Relaxed point defects in La3YS6 (P21/m)

Each is one defect in a periodic cell, named by the atoms that it adds and removes. Nearby atoms may have rearranged, and its site needn't be the most stable one. Unless it was free, the lattice is the bulk crystal's, which may come from another functional.

One S vacancy (La24S47Y8, charge +2), relaxed in r2SCAN+rVV10:
79
Lattice="7.5318 -8.1946 0.0274 7.5318 8.1946 0.0274 0.0576 0 15.5996" pbc="T T T"
La 5.539 -5.12 0.74
La 5.517 -1.03 0.749
La 5.516 3.076 0.749
La 13.072 -1.032 0.768
S 8.504 -5.121 1.088
S 0.972 -1.03 1.061
S 8.473 -1.009 1.104
S 8.471 3.052 1.105
S 3.819 -3.087 1.783
S 11.351 -3.062 1.814
S 3.804 1.022 1.774
S 11.361 1.022 1.8
La 8.611 -3.05 3.249
La 1.129 1.023 3.23
La 8.613 5.093 3.248
La 8.621 1.021 3.279
S 6.451 -5.123 3.538
S 6.397 -0.997 3.551
S 13.983 -1.025 3.566
S 6.397 3.043 3.551
S 2.649 -1.085 4.525
S 10.208 -1.031 4.546
S 10.207 3.075 4.548
S 10.183 -5.065 4.551
La 4.856 -3.073 4.749
La 4.857 5.121 4.746
La 4.807 1.024 4.835
La 12.396 1.025 4.758
S 7.608 -2.95 6.23
S 7.704 1.023 6.224
S 7.606 4.994 6.23
S 7.822 -7.172 6.318
S 4.83 -5.131 6.908
S 12.362 -1.018 6.933
Y 9.153 -4.923 7.094
Y 1.619 -1.228 7.067
Y 9.363 -0.988 7.166
S 4.575 -0.842 7.156
S 4.571 2.881 7.163
Y 9.362 3.034 7.167
Y 5.804 -3.037 8.484
Y 6.163 1.021 8.477
Y 13.445 1.022 8.5
Y 5.803 5.082 8.483
S 10.373 -3.021 8.732
S 10.392 1.024 8.743
S 10.371 5.068 8.733
S 7.578 -5.134 9.378
S 7.526 -1.089 9.435
S 7.526 3.133 9.435
S 7.575 7.178 9.377
S 4.759 1.022 10.837
La 2.724 -1.141 10.935
La 10.277 -0.992 10.914
La 10.276 3.038 10.919
La 10.255 -5.01 10.963
S 4.958 -3.109 11.09
S 12.515 1.024 11.108
S 4.957 5.153 11.089
S 1.189 1.021 12.029
S 8.673 -3.031 12.148
S 8.652 1.022 12.125
S 8.672 5.077 12.148
La 6.505 -5.134 12.397
La 6.459 -1.01 12.352
La 14.036 -1.016 12.422
La 6.459 3.055 12.351
S 3.735 -1.047 13.786
S 3.735 3.088 13.785
S 11.299 -1.008 13.873
S 11.299 3.054 13.874
S 6.603 -3.057 14.539
S 6.555 1.023 14.517
S 6.602 5.101 14.538
S 14.175 1.021 14.564
La 9.573 -3.055 14.924
La 2.049 1.021 14.864
La 9.562 1.023 14.906
La 9.571 5.098 14.924

One La vacancy (La23S48Y8, charge -3), relaxed in r2SCAN+rVV10:
79
Lattice="7.5318 -8.1946 0.0274 7.5318 8.1946 0.0274 0.0576 0 15.5996" pbc="T T T"
La 5.56 -5.129 0.756
La 5.537 -1.016 0.771
La 13.092 -1.017 0.785
La 5.536 3.063 0.77
S 8.497 -5.116 1.093
S 0.966 -1.031 1.067
S 8.507 -0.999 1.087
S 8.506 3.047 1.09
S 3.778 1.023 1.579
S 3.822 -3.094 1.719
S 11.353 -3.053 1.746
S 11.376 1.024 1.789
La 8.598 -3.043 3.289
La 1.264 1.024 3.323
La 8.598 5.09 3.292
La 8.441 1.021 3.393
S 6.436 -5.119 3.531
S 6.424 -1.086 3.505
S 6.424 3.132 3.507
S 13.968 -1.028 3.558
S 10.15 -5.02 4.545
S 2.618 -1.127 4.516
S 10.175 -0.999 4.55
S 10.174 3.044 4.551
La 4.852 -2.979 4.773
La 12.397 1.025 4.755
La 4.853 5.027 4.773
S 7.715 -7.17 6.25
S 7.674 -3.068 6.284
S 7.743 1.023 6.299
S 7.674 5.115 6.284
S 4.777 -5.135 6.918
S 12.307 -1.013 6.945
S 4.73 -1.139 7
S 4.73 3.186 7.001
Y 9.35 -5.106 7.129
Y 1.817 -1.04 7.102
Y 9.286 -1.013 7.178
Y 9.285 3.06 7.178
Y 5.768 1.022 8.295
Y 5.866 -3.075 8.487
Y 13.398 1.023 8.495
Y 5.864 5.123 8.487
S 2.818 1.024 8.697
S 10.321 -3.025 8.796
S 10.387 1.024 8.777
S 10.319 5.072 8.796
S 7.481 -5.139 9.431
S 7.447 -0.991 9.427
S 7.444 3.038 9.426
S 7.482 7.185 9.432
La 2.742 -1.027 10.838
La 10.271 -5.121 10.866
La 10.262 -1.021 10.894
La 10.259 3.067 10.895
S 4.946 1.026 11.041
S 4.951 -3.083 11.109
S 12.495 1.026 11.132
S 4.952 5.129 11.108
S 8.694 -3.071 12.142
S 1.169 1.023 12.089
S 8.694 5.121 12.142
S 8.7 1.022 12.15
La 6.509 -5.121 12.371
La 6.486 -1.012 12.354
La 14.037 -1.025 12.399
La 6.49 3.061 12.355
S 3.748 -1.044 13.81
S 3.75 3.089 13.808
S 11.296 -1.021 13.874
S 11.299 3.07 13.872
S 6.618 -3.067 14.548
S 6.614 1.023 14.531
S 6.618 5.115 14.549
S 14.154 1.023 14.565
La 9.579 -3.068 14.933
La 2.059 1.025 14.886
La 9.578 1.026 14.948
La 9.578 5.111 14.936

One Y vacancy (La24S48Y7, charge -3), relaxed in r2SCAN+rVV10:
79
Lattice="7.5318 -8.1946 0.0274 7.5318 8.1946 0.0274 0.0576 0 15.5996" pbc="T T T"
La 5.538 -5.114 0.722
La 5.533 -1.021 0.723
La 13.068 -1.038 0.749
La 5.53 3.063 0.724
S 8.484 -5.122 1.097
S 8.498 -1.031 1.105
S 8.498 3.073 1.104
S 8.482 7.162 1.098
S 3.806 1.019 1.714
S 3.819 -3.075 1.763
S 11.35 -3.076 1.793
S 11.363 1.022 1.789
La 8.603 -3.076 3.302
La 1.108 1.019 3.26
La 8.619 1.02 3.317
La 8.605 5.117 3.304
S 6.418 -5.134 3.512
S 6.408 -1.008 3.515
S 13.949 -1.02 3.538
S 6.409 3.05 3.515
S 10.178 -5.145 4.517
S 2.648 -1.008 4.489
S 10.187 -1.058 4.551
S 10.187 3.097 4.551
La 4.843 -3.061 4.776
La 12.387 1.02 4.82
La 4.843 5.104 4.776
La 4.958 1.022 5.068
S 7.749 1.022 6.128
S 7.642 -7.173 6.211
S 7.674 -3.082 6.235
S 7.675 5.123 6.234
S 4.761 -5.126 6.923
S 4.728 -1.155 6.878
S 4.729 3.197 6.878
S 12.293 -1.026 6.952
Y 1.773 -1.029 7.126
Y 9.305 -5.124 7.154
Y 9.213 -1.001 7.205
Y 9.215 3.043 7.207
Y 5.872 -2.999 8.503
Y 13.368 1.022 8.516
Y 5.873 5.042 8.503
S 2.844 -3.052 8.725
S 2.671 1.021 8.667
S 10.361 1.02 8.744
S 10.376 -3.1 8.751
S 7.431 -5.117 9.409
S 7.432 7.162 9.407
S 7.575 -1.124 9.475
S 7.575 3.166 9.476
La 10.307 -5.179 10.827
La 2.773 -0.974 10.801
La 10.217 -1.065 10.858
La 10.218 3.105 10.858
S 4.928 -3.071 11.12
S 4.901 1.021 11.135
S 12.453 1.021 11.137
S 4.928 5.116 11.12
S 1.156 1.023 12.102
S 8.712 1.021 12.142
S 8.722 -3.145 12.154
S 8.722 5.184 12.155
La 6.507 -5.12 12.335
La 6.505 -0.992 12.282
La 6.502 3.036 12.282
La 14.04 -1.031 12.362
S 3.774 -1.037 13.892
S 11.292 -1.028 13.889
S 3.77 3.075 13.893
S 11.29 3.07 13.892
S 6.618 -3.07 14.533
S 6.64 1.022 14.547
S 6.617 5.111 14.533
S 14.149 1.02 14.573
La 9.577 -3.081 14.917
La 2.065 1.016 14.886
La 9.575 1.019 14.919
La 9.575 5.124 14.918

One Y vacancy (La24S48Y7, charge -2, atomic moments summing to 0.7 μB), relaxed in r2SCAN+rVV10:
79
Lattice="7.5318 -8.1946 0.0274 7.5318 8.1946 0.0274 0.0576 0 15.5996" pbc="T T T"
La 5.535 -5.116 0.723
La 5.528 -1.019 0.728
La 5.524 3.06 0.729
La 13.067 -1.037 0.753
S 8.483 -5.119 1.096
S 0.953 -1.034 1.066
S 8.489 -1.031 1.107
S 8.488 3.071 1.109
S 3.802 1.02 1.713
S 3.82 -3.074 1.767
S 11.351 -3.077 1.795
S 11.362 1.022 1.79
La 8.606 -3.074 3.294
La 1.115 1.021 3.25
La 8.617 1.018 3.313
La 8.606 5.114 3.296
S 6.421 -5.129 3.514
S 6.402 -1.001 3.532
S 13.956 -1.024 3.541
S 6.402 3.041 3.531
S 10.188 -5.142 4.522
S 10.194 -1.054 4.549
S 2.655 -1.011 4.494
S 10.193 3.092 4.548
La 4.844 -3.064 4.772
La 12.395 1.021 4.805
La 4.846 5.106 4.773
La 4.957 1.021 5.082
S 7.736 1.02 6.143
S 7.648 -7.174 6.213
S 7.669 -3.07 6.226
S 7.669 5.11 6.226
S 4.76 -5.122 6.93
S 4.698 -1.159 6.931
S 4.702 3.197 6.93
S 12.294 -1.029 6.958
Y 9.284 -5.107 7.136
Y 1.752 -1.046 7.109
Y 9.232 -0.992 7.185
Y 9.232 3.033 7.185
Y 5.889 -3.023 8.487
Y 13.367 1.022 8.512
Y 5.887 5.064 8.487
S 10.332 -3.081 8.75
S 2.649 1.02 8.672
S 10.361 1.021 8.744
S 10.329 5.122 8.751
S 7.454 -5.128 9.411
S 7.453 7.171 9.41
S 7.595 -1.149 9.474
S 7.597 3.19 9.473
La 10.304 -5.163 10.849
La 2.772 -0.99 10.821
La 10.242 -1.051 10.878
La 10.242 3.093 10.877
S 4.94 -3.075 11.095
S 4.911 1.025 11.073
S 12.463 1.023 11.133
S 4.938 5.119 11.095
S 1.168 1.021 12.103
S 8.706 1.024 12.133
S 8.717 -3.129 12.152
S 8.717 5.171 12.154
La 6.512 -5.127 12.35
La 6.501 -0.996 12.304
La 6.499 3.041 12.304
La 14.041 -1.024 12.376
S 3.768 -1.037 13.875
S 11.29 -1.025 13.886
S 3.772 3.075 13.865
S 11.292 3.065 13.884
S 6.614 -3.068 14.528
S 6.634 1.022 14.539
S 6.611 5.11 14.528
S 14.153 1.019 14.573
La 9.578 -3.081 14.919
La 2.067 1.026 14.891
La 9.574 1.023 14.923
La 9.574 5.116 14.921

One interstitial S atom (La24S49Y8, charge -2), loosely relaxed in r2SCAN+rVV10:
81
Lattice="7.5318 -8.1946 0.0274 7.5318 8.1946 0.0274 0.0576 0 15.5996" pbc="T T T"
La 5.513 -5.133 0.738
La 5.514 -1.011 0.738
La 5.505 3.064 0.739
La 13.035 -1.012 0.763
S 1.032 -0.948 1.022
S 8.425 -5.149 1.067
S 8.427 -0.994 1.064
S 8.563 2.998 1.052
S 11.034 -3.072 1.694
S 3.847 -3.071 1.775
S 3.801 1.01 1.753
S 11.329 1.04 1.781
S 6.394 5.125 2.17
La 1.107 1.07 3.238
La 8.592 -3.073 3.258
La 8.635 0.978 3.266
La 8.767 5.122 3.291
S 6.418 -5.082 3.539
S 6.416 -1.066 3.537
S 14.007 -0.616 3.635
S 6.477 2.67 3.609
La 4.982 5.125 4.531
S 10.21 -5.081 4.555
S 10.209 -1.065 4.554
S 2.667 -0.999 4.567
S 10.197 3.048 4.594
La 4.886 -3.074 4.806
La 4.827 0.971 4.828
La 12.356 1.081 4.86
S 7.68 5.121 6.213
S 7.697 -7.115 6.324
S 7.68 -3.071 6.286
S 7.698 0.971 6.328
S 12.317 -1.022 6.934
S 4.787 3.074 6.907
S 4.778 -5.089 6.979
S 4.778 -1.054 6.978
Y 9.329 -5.105 7.168
Y 1.732 -1.011 7.16
Y 9.331 -1.039 7.168
Y 9.266 3.062 7.188
Y 5.818 5.125 8.423
Y 5.889 -3.072 8.512
Y 5.874 1.029 8.488
Y 13.406 1.021 8.513
S 2.849 1.026 8.719
S 10.382 1.025 8.746
S 10.37 -3.073 8.752
S 10.339 5.124 8.751
S 7.483 -5.125 9.442
S 7.485 -1.021 9.441
S 7.462 3.093 9.408
S 7.463 7.156 9.412
La 10.266 -5.124 10.899
La 2.74 -1.025 10.868
La 10.268 -1.021 10.897
La 10.27 3.076 10.893
S 4.941 -3.072 11.1
S 4.95 1.027 11.099
S 12.484 1.029 11.125
S 4.948 5.122 11.061
S 8.673 -3.07 12.104
S 1.158 1.014 12.081
S 8.691 1.034 12.108
S 8.71 5.124 12.117
La 6.497 -5.121 12.372
La 6.494 -1.021 12.372
La 14.028 -1.036 12.391
La 6.501 3.088 12.361
S 3.748 -1.039 13.824
S 11.272 -1.042 13.828
S 3.746 3.091 13.799
S 11.281 3.091 13.849
S 6.583 -3.072 14.537
S 6.599 1.016 14.508
S 14.131 1.037 14.536
S 6.589 5.123 14.451
La 9.529 -3.075 14.909
La 2.043 1.034 14.869
La 9.574 1.022 14.896
La 9.526 5.122 14.933

One interstitial S atom (La24S49Y8, charge -1, atomic moments summing to 0.7 μB), loosely relaxed in r2SCAN+rVV10:
81
Lattice="7.5318 -8.1946 0.0274 7.5318 8.1946 0.0274 0.0576 0 15.5996" pbc="T T T"
La 5.518 -5.141 0.732
La 13.024 -1.05 0.747
La 5.522 -1.007 0.73
La 5.483 3.089 0.7
S 1.011 -0.991 1.034
S 8.429 -5.153 1.059
S 8.434 -0.993 1.053
S 8.542 3.03 1.062
S 11.049 -3.072 1.634
S 3.808 1.025 1.746
S 3.87 -3.07 1.777
S 11.338 1.018 1.769
S 6.37 5.092 2.444
La 8.611 -3.073 3.234
La 8.661 0.982 3.248
La 1.122 1.067 3.228
La 8.859 5.126 3.322
S 6.435 -5.098 3.531
S 6.436 -1.04 3.527
S 6.478 2.762 3.55
S 14.001 -0.698 3.573
S 10.213 -5.081 4.554
S 10.21 -1.062 4.553
S 2.698 -0.971 4.567
S 10.228 3.027 4.594
La 4.93 5.133 4.739
La 4.927 -3.069 4.809
La 4.846 0.985 4.812
La 12.378 1.07 4.842
S 7.689 5.124 6.218
S 7.677 -7.143 6.282
S 7.675 -3.07 6.27
S 7.677 1.007 6.278
S 4.787 3.076 6.926
S 4.785 -5.095 6.968
S 4.784 -1.043 6.966
S 12.316 -1.02 6.955
Y 9.301 -5.116 7.163
Y 1.742 -1.009 7.161
Y 9.3 -1.024 7.162
Y 9.274 3.065 7.188
Y 5.877 -3.069 8.511
Y 5.867 1.025 8.489
Y 13.4 1.028 8.518
Y 5.84 5.127 8.471
S 10.363 -3.07 8.734
S 2.839 1.029 8.711
S 10.37 1.026 8.737
S 10.342 5.125 8.749
S 7.478 -5.123 9.424
S 7.483 -1.017 9.423
S 7.463 3.086 9.411
S 7.467 7.164 9.414
La 10.25 -5.123 10.892
La 2.735 -1.024 10.868
La 10.261 -1.021 10.892
La 10.262 3.076 10.895
S 4.938 -3.074 11.1
S 4.94 1.03 11.094
S 12.473 1.031 11.122
S 4.936 5.118 11.076
S 8.656 -3.067 12.083
S 1.148 1.016 12.086
S 8.683 1.03 12.11
S 8.696 5.127 12.12
La 6.494 -5.125 12.369
La 6.484 -1.018 12.366
La 14.017 -1.029 12.388
La 6.497 3.08 12.36
S 3.748 -1.034 13.826
S 11.267 -1.038 13.831
S 3.74 3.082 13.794
S 11.291 3.082 13.846
S 6.577 -3.073 14.53
S 6.596 1.034 14.517
S 6.594 5.122 14.487
S 14.125 1.008 14.551
La 9.517 -3.08 14.875
La 2.036 1.025 14.868
La 9.573 1.034 14.89
La 9.546 5.113 14.92

One interstitial La atom (La25S48Y8, charge +3), loosely relaxed in r2SCAN+rVV10:
81
Lattice="7.5318 -8.1946 0.0274 7.5318 8.1946 0.0274 0.0576 0 15.5996" pbc="T T T"
La 5.504 -5.137 0.681
La 5.495 -1.032 0.67
La 13.068 -1.035 0.745
La 5.504 3.099 0.681
S 8.488 -5.144 1.054
S 0.96 -1.023 1.065
S 8.458 -1.026 1.097
S 8.488 3.089 1.057
S 3.805 -3.082 1.761
S 11.306 -3.047 1.819
S 3.814 1.031 1.754
S 11.312 0.991 1.809
La 8.614 -3.162 3.14
La 8.623 1.104 3.147
La 1.054 0.991 3.221
La 8.571 5.149 3.248
S 6.387 -5.186 3.424
S 6.384 3.12 3.429
S 6.365 -1.023 3.493
S 13.919 -1.023 3.524
S 10.145 -5.098 4.515
S 2.625 -1.033 4.489
S 10.143 3.054 4.516
La 4.71 -3.207 4.601
La 4.699 1.151 4.605
S 10.005 -1.035 4.748
La 12.374 1.03 4.732
La 4.85 5.113 4.709
S 7.504 -3.643 6.113
La 7.302 -1.037 6.115
S 7.526 1.569 6.129
S 7.702 -7.184 6.236
S 7.705 5.131 6.239
S 4.695 -1.026 6.855
S 12.585 -1.021 6.896
S 12.241 3.016 6.899
S 4.717 3.122 6.872
Y 1.718 -1.023 7.127
Y 9.362 -5.218 7.203
Y 9.365 3.171 7.21
Y 10.075 -1.01 7.488
Y 5.75 -3.213 8.519
Y 13.485 1.044 8.536
Y 5.759 1.158 8.52
Y 5.949 5.102 8.505
S 2.882 -3.048 8.74
S 2.881 1.002 8.737
S 10.471 -3.134 8.835
S 10.475 1.095 8.85
S 7.524 -1.031 9.024
S 7.512 -5.099 9.415
S 7.508 3.054 9.42
S 7.521 7.17 9.424
La 2.765 -1.024 10.887
La 10.313 -5.137 10.979
La 10.314 3.089 10.986
S 4.993 -3.058 11.119
La 10.385 -1.024 11.095
S 4.99 1.008 11.119
S 5.015 5.12 11.124
S 12.55 1.025 11.157
S 8.693 -3.04 12.097
S 1.19 1.025 12.106
S 8.692 0.991 12.1
S 8.721 5.121 12.134
La 6.539 -5.13 12.385
La 6.513 -1.023 12.427
La 14.101 -1.024 12.416
La 6.533 3.08 12.386
S 3.79 -1.025 13.835
S 3.757 3.076 13.831
S 11.312 -1.024 13.891
S 11.288 3.067 13.862
S 6.622 -3.08 14.54
S 6.618 1.029 14.546
S 6.626 5.128 14.541
S 14.156 1.014 14.574
La 9.575 -3.073 14.889
La 2.054 1.008 14.873
La 9.57 1.019 14.889
La 9.582 5.139 14.905

One interstitial Y atom (La24S48Y9, charge +3), loosely relaxed in r2SCAN+rVV10:
81
Lattice="7.5318 -8.1946 0.0274 7.5318 8.1946 0.0274 0.0576 0 15.5996" pbc="T T T"
La 5.488 -5.094 0.698
La 5.518 -1.021 0.723
La 13.011 -1.024 0.734
La 5.487 3.046 0.697
S 8.467 -5.102 1.072
S 8.476 -1.022 1.097
S 8.467 3.057 1.072
S 8.433 7.173 1.113
S 11.323 -3.08 1.8
S 3.758 -3.033 1.798
S 3.757 0.988 1.799
S 11.324 1.034 1.8
La 1.057 1.101 3.141
La 8.587 5.048 3.168
La 8.549 -3.043 3.254
La 8.552 0.998 3.256
S 6.365 -5.07 3.448
S 6.365 3.024 3.447
S 6.36 -1.023 3.506
S 13.891 -1.02 3.586
S 10.114 -5.14 4.527
S 10.131 -1.023 4.53
S 10.113 3.096 4.527
La 4.686 4.993 4.623
La 4.812 -3.081 4.711
La 4.813 1.036 4.71
La 12.215 1.159 4.652
S 2.373 -1.024 4.763
S 7.521 -6.725 6.129
S 7.518 4.673 6.128
Y 7.217 7.169 6.082
S 7.673 -3.078 6.238
S 7.672 1.033 6.239
S 4.705 -5.073 6.873
S 5.016 -1.023 6.862
S 12.268 -1.023 6.864
S 4.704 3.025 6.874
Y 9.337 -5.031 7.211
Y 9.206 -1.022 7.157
Y 9.339 2.984 7.21
Y 2.477 -1.022 7.466
Y 5.924 -3.093 8.51
Y 5.924 1.044 8.512
Y 13.296 1.148 8.522
Y 5.762 5.002 8.495
S 10.403 -3.038 8.749
S 10.404 0.992 8.749
S 2.929 -3.145 8.817
S 2.929 1.1 8.82
S 7.529 7.171 8.902
S 7.494 -5.141 9.419
S 7.5 -1.025 9.425
S 7.494 3.096 9.415
La 10.293 -1.023 10.909
La 10.296 -5.098 10.987
La 10.297 3.051 10.984
S 5 -3.079 11.135
La 2.845 -1.024 11.075
S 4.998 1.034 11.138
S 12.522 1.003 11.135
S 4.988 5.147 11.108
S 8.705 -3.062 12.137
S 1.142 0.984 12.077
S 8.705 1.018 12.138
S 8.675 5.163 12.105
La 6.525 -5.116 12.392
La 6.544 -1.022 12.395
La 6.524 3.073 12.39
La 14.015 -1.023 12.484
S 3.745 3.064 13.839
S 3.752 -1.024 13.879
S 11.306 -1.023 13.89
S 11.275 3.085 13.867
S 6.608 1.018 14.548
S 6.607 -3.062 14.551
S 14.131 1.031 14.59
S 6.599 5.118 14.563
La 9.564 -3.07 14.91
La 2.019 1.029 14.88
La 9.565 1.023 14.911
La 9.55 5.12 14.908

S in place of one La atom (La23S49Y8, charge +1), loosely relaxed in r2SCAN+rVV10:
80
Lattice="7.5318 -8.1946 0.0274 7.5318 8.1946 0.0274 0.0576 0 15.5996" pbc="T T T"
La 5.528 -5.109 0.747
La 13.057 -1.042 0.77
La 5.551 -0.979 0.866
La 5.546 3.025 0.868
S 8.453 -5.092 1.069
S 8.498 -1.014 1.112
S 8.498 3.06 1.11
S 8.451 7.136 1.067
S 11.341 -3.102 1.787
S 3.811 -3.043 1.757
S 11.356 1.022 1.801
S 3.885 1.02 1.906
La 1.133 1.02 3.072
La 8.613 -3.111 3.278
La 8.659 1.021 3.312
La 8.615 5.156 3.28
S 6.426 -5.13 3.532
S 6.47 -1.043 3.583
S 13.954 -1.022 3.556
S 6.475 3.089 3.581
S 2.652 -1.017 4.525
S 10.178 -5.134 4.555
S 10.2 -1.042 4.557
S 10.2 3.083 4.558
La 4.861 -3.083 4.772
La 4.853 1.026 4.756
La 12.427 1.023 4.797
La 4.861 5.122 4.773
S 7.645 -7.17 6.246
S 7.66 -3.07 6.277
S 7.672 1.021 6.259
S 7.659 5.111 6.28
S 4.782 -5.118 6.947
S 4.77 -1.03 6.954
S 12.312 -1.033 6.97
S 4.77 3.075 6.957
Y 9.248 -5.131 7.116
Y 1.715 -1.017 7.084
Y 9.301 -1.012 7.167
Y 9.302 3.054 7.167
Y 5.88 -3.078 8.493
Y 5.892 1.023 8.472
Y 13.372 1.018 8.521
Y 5.879 5.126 8.497
S 10.354 -3.058 8.724
S 2.787 1.023 8.684
S 10.353 5.104 8.723
S 10.37 1.022 8.77
S 7.496 -1.029 9.44
S 7.496 3.075 9.437
S 7.47 -5.163 9.497
S 7.476 7.203 9.495
La 10.278 -5.076 10.728
La 2.747 -1.07 10.704
La 10.278 -1.038 10.909
La 10.278 3.079 10.91
S 4.929 -3.019 11.136
S 4.939 1.024 11.073
S 4.928 5.066 11.141
S 12.489 1.022 11.156
S 8.731 1.021 12.14
S 8.704 -3.141 12.162
S 1.311 1.025 12.23
S 8.705 5.185 12.162
La 6.574 -0.99 12.322
La 6.575 3.037 12.32
La 6.439 -5.099 12.458
La 13.973 -1.048 12.487
S 3.611 -0.701 13.81
S 3.611 2.741 13.813
S 11.234 -1.117 13.883
S 11.231 3.162 13.886
S 2.464 1.021 14.051
S 6.469 -2.94 14.52
S 6.589 1.023 14.54
S 14.042 1.024 14.544
S 6.47 4.984 14.519
La 9.609 1.02 14.924
La 9.451 -3.109 14.985
La 9.45 5.158 14.984

S in place of one La atom (La23S49Y8, charge +3), loosely relaxed in r2SCAN+rVV10:
80
Lattice="7.5318 -8.1946 0.0274 7.5318 8.1946 0.0274 0.0576 0 15.5996" pbc="T T T"
La 5.355 -1.011 0.627
La 5.568 -5.146 0.715
La 13.083 -1.025 0.767
La 5.516 3.071 0.795
S 0.975 -1.047 1.037
S 8.497 3.087 1.042
S 8.506 -5.124 1.098
S 8.233 -1.081 1.291
S 3.766 1.037 1.594
S 3.85 -3.135 1.774
S 11.328 -3.035 1.795
S 11.321 1.003 1.763
La 1.302 0.984 3.241
La 8.624 1.127 3.174
La 8.6 5.106 3.223
La 8.715 -3.162 3.331
S 6.469 -5.178 3.499
S 13.976 -1.067 3.544
S 6.509 -0.875 3.533
S 6.449 3.093 3.562
S 2.707 -1.16 4.503
La 4.827 -3.2 4.62
S 10.158 -0.959 4.558
S 10.165 3.021 4.59
S 10.263 -5.126 4.66
La 12.409 0.955 4.736
La 4.871 5.069 4.776
S 5.632 0.135 5.299
S 7.584 -7.239 6.161
S 7.632 -3.027 6.188
S 7.345 0.885 6.215
S 7.675 5.076 6.252
S 4.806 -1.1 6.849
S 4.809 -5.096 6.881
S 12.283 -1.067 7.03
Y 1.737 -0.945 7.018
Y 9.069 -5.222 7.066
Y 9.359 -1.052 7.115
Y 9.501 3.259 7.207
S 4.18 3.902 7.665
Y 5.98 -3.168 8.488
Y 13.297 1.029 8.474
S 10.192 -3.211 8.644
S 2.994 -2.877 8.574
S 2.964 0.995 8.575
S 10.279 1.058 8.637
Y 6.319 5.315 8.583
Y 5.837 0.996 8.661
S 7.527 3.013 9.314
S 7.471 -5.201 9.404
S 7.514 -1.051 9.374
S 7.607 7.41 9.429
La 10.291 -5.162 10.904
La 2.748 -1.001 10.855
La 10.28 3.07 10.942
La 10.288 -0.992 10.953
S 4.952 5.172 10.979
S 4.959 -3.094 11.055
S 12.436 1.023 11.079
S 4.948 1.018 11.15
S 8.658 5.128 12.044
S 8.708 -3.085 12.079
S 1.162 1.036 12.075
S 8.678 1.037 12.111
La 6.496 -5.13 12.374
La 6.506 -1.056 12.399
La 14.015 -1.005 12.416
La 6.466 3.101 12.428
S 3.736 -1.042 13.779
S 3.739 3.105 13.793
S 11.249 3.053 13.831
S 11.246 -1.03 13.866
S 6.618 -3.083 14.517
S 6.616 1.022 14.542
S 14.125 1.015 14.542
S 6.591 5.125 14.523
La 9.564 -3.092 14.926
La 2.027 1.039 14.863
La 9.561 1.018 14.911
La 9.541 5.118 14.863

S in place of one La atom (La23S49Y8, charge -1), loosely relaxed in r2SCAN+rVV10:
80
Lattice="7.5318 -8.1946 0.0274 7.5318 8.1946 0.0274 0.0576 0 15.5996" pbc="T T T"
La 5.472 -0.989 0.702
La 5.487 3.021 0.731
La 5.5 -5.066 0.787
La 13.081 -1.111 0.815
S 8.431 -5.158 1.109
S 8.493 -1.057 1.061
S 8.501 3.072 1.075
S 8.446 7.137 1.116
S 11.34 -3.114 1.8
S 3.809 -3.045 1.793
S 11.392 1.001 1.779
S 3.913 1.016 1.945
La 1.153 0.993 3.122
La 8.61 -3.095 3.254
La 8.628 1.011 3.252
La 8.603 5.129 3.259
S 6.444 -1.057 3.508
S 6.443 3.089 3.516
S 6.42 -5.128 3.55
S 13.945 -1.036 3.587
S 2.64 -1.045 4.55
S 10.186 -1.037 4.54
S 10.188 3.055 4.541
S 10.168 -5.124 4.562
La 4.865 1.017 4.731
La 4.854 -3.07 4.761
La 12.411 1.013 4.795
La 4.851 5.104 4.762
S 7.67 -3.082 6.246
S 7.676 1.027 6.234
S 7.668 -7.184 6.259
S 7.665 5.124 6.271
S 4.77 -5.124 6.922
S 4.764 -1.02 6.927
S 4.766 3.065 6.93
S 12.302 -1.03 6.956
Y 9.276 -5.141 7.173
Y 1.76 -1.022 7.166
Y 9.278 -1.028 7.16
Y 9.291 3.077 7.169
Y 5.868 -3.076 8.465
Y 5.864 1.019 8.476
Y 13.397 1.026 8.513
Y 5.878 5.124 8.473
S 10.364 -3.071 8.733
S 10.369 1.026 8.736
S 2.811 1.016 8.774
S 10.368 5.117 8.759
S 7.482 -5.125 9.419
S 7.482 -1.025 9.398
S 7.481 3.066 9.406
S 7.486 7.191 9.462
La 10.327 -5.086 10.894
La 2.828 -1.085 10.94
La 10.271 -1.007 10.875
La 10.283 3.055 10.906
S 4.977 -3.106 11.07
S 4.973 1.019 11.075
S 12.493 1.023 11.138
S 4.953 5.126 11.072
S 8.706 -3.044 12.104
S 8.706 1.014 12.137
S 8.694 5.105 12.125
S 1.131 1.014 12.15
La 6.534 -5.081 12.395
La 14.01 -1.089 12.385
La 6.485 -1.03 12.401
La 6.498 3.053 12.381
S 3.827 -1.049 13.733
S 3.782 3.035 13.722
S 11.358 -1.022 13.911
S 11.309 3.076 13.906
S 8.713 -6.479 14.217
S 6.659 -7.159 14.508
S 6.624 1.027 14.547
S 6.61 5.096 14.536
S 6.628 -3.084 14.556
La 9.574 -3.244 14.876
La 9.593 1.013 14.922
La 9.599 5.26 14.899
